Relaxed crystal structures

CoBeSi (P4/nmm), no spin, relaxed in r2SCAN:
{"group": "P4/nmm", "origin": 2, "cell": {"a": 3.551, "c": 5.212}, "sites": [["Be", "2c", 0.25, 0.25, 0.7284], ["Co", "2a", 0.75, 0.25, 0], ["Si", "2c", 0.25, 0.25, 0.2808]]}

MgNiBi (Pnma), relaxed in r2SCAN:
{"group": "Pnma", "cell": {"a": 7.792, "b": 4.239, "c": 7.216}, "sites": [["Mg", "4c", -0.0008, 0.25, 0.7227], ["Ni", "4c", 0.0896, 0.25, 0.0677], ["Bi", "4c", 0.7512, 0.25, 0.0897]]}

MgNiPb (Pnma), no spin, relaxed in r2SCAN:
{"group": "Pnma", "cell": {"a": 8.592, "b": 4.353, "c": 6.274}, "sites": [["Mg", "4c", -0.1276, 0.25, 0.7385], ["Ni", "4c", 0.1096, 0.25, 0.0058], ["Pb", "4c", 0.8657, 0.25, 0.2513]]}

MgCoGe (Imma), relaxed in r2SCAN:
{"group": "Imma", "cell": {"a": 5.158, "b": 5.059, "c": 6.646}, "sites": [["Mg", "4e", 0, 0.25, 0.6394], ["Co", "4a", 0, 0, 0], ["Ge", "4c", 0.25, 0.25, 0.25]]}
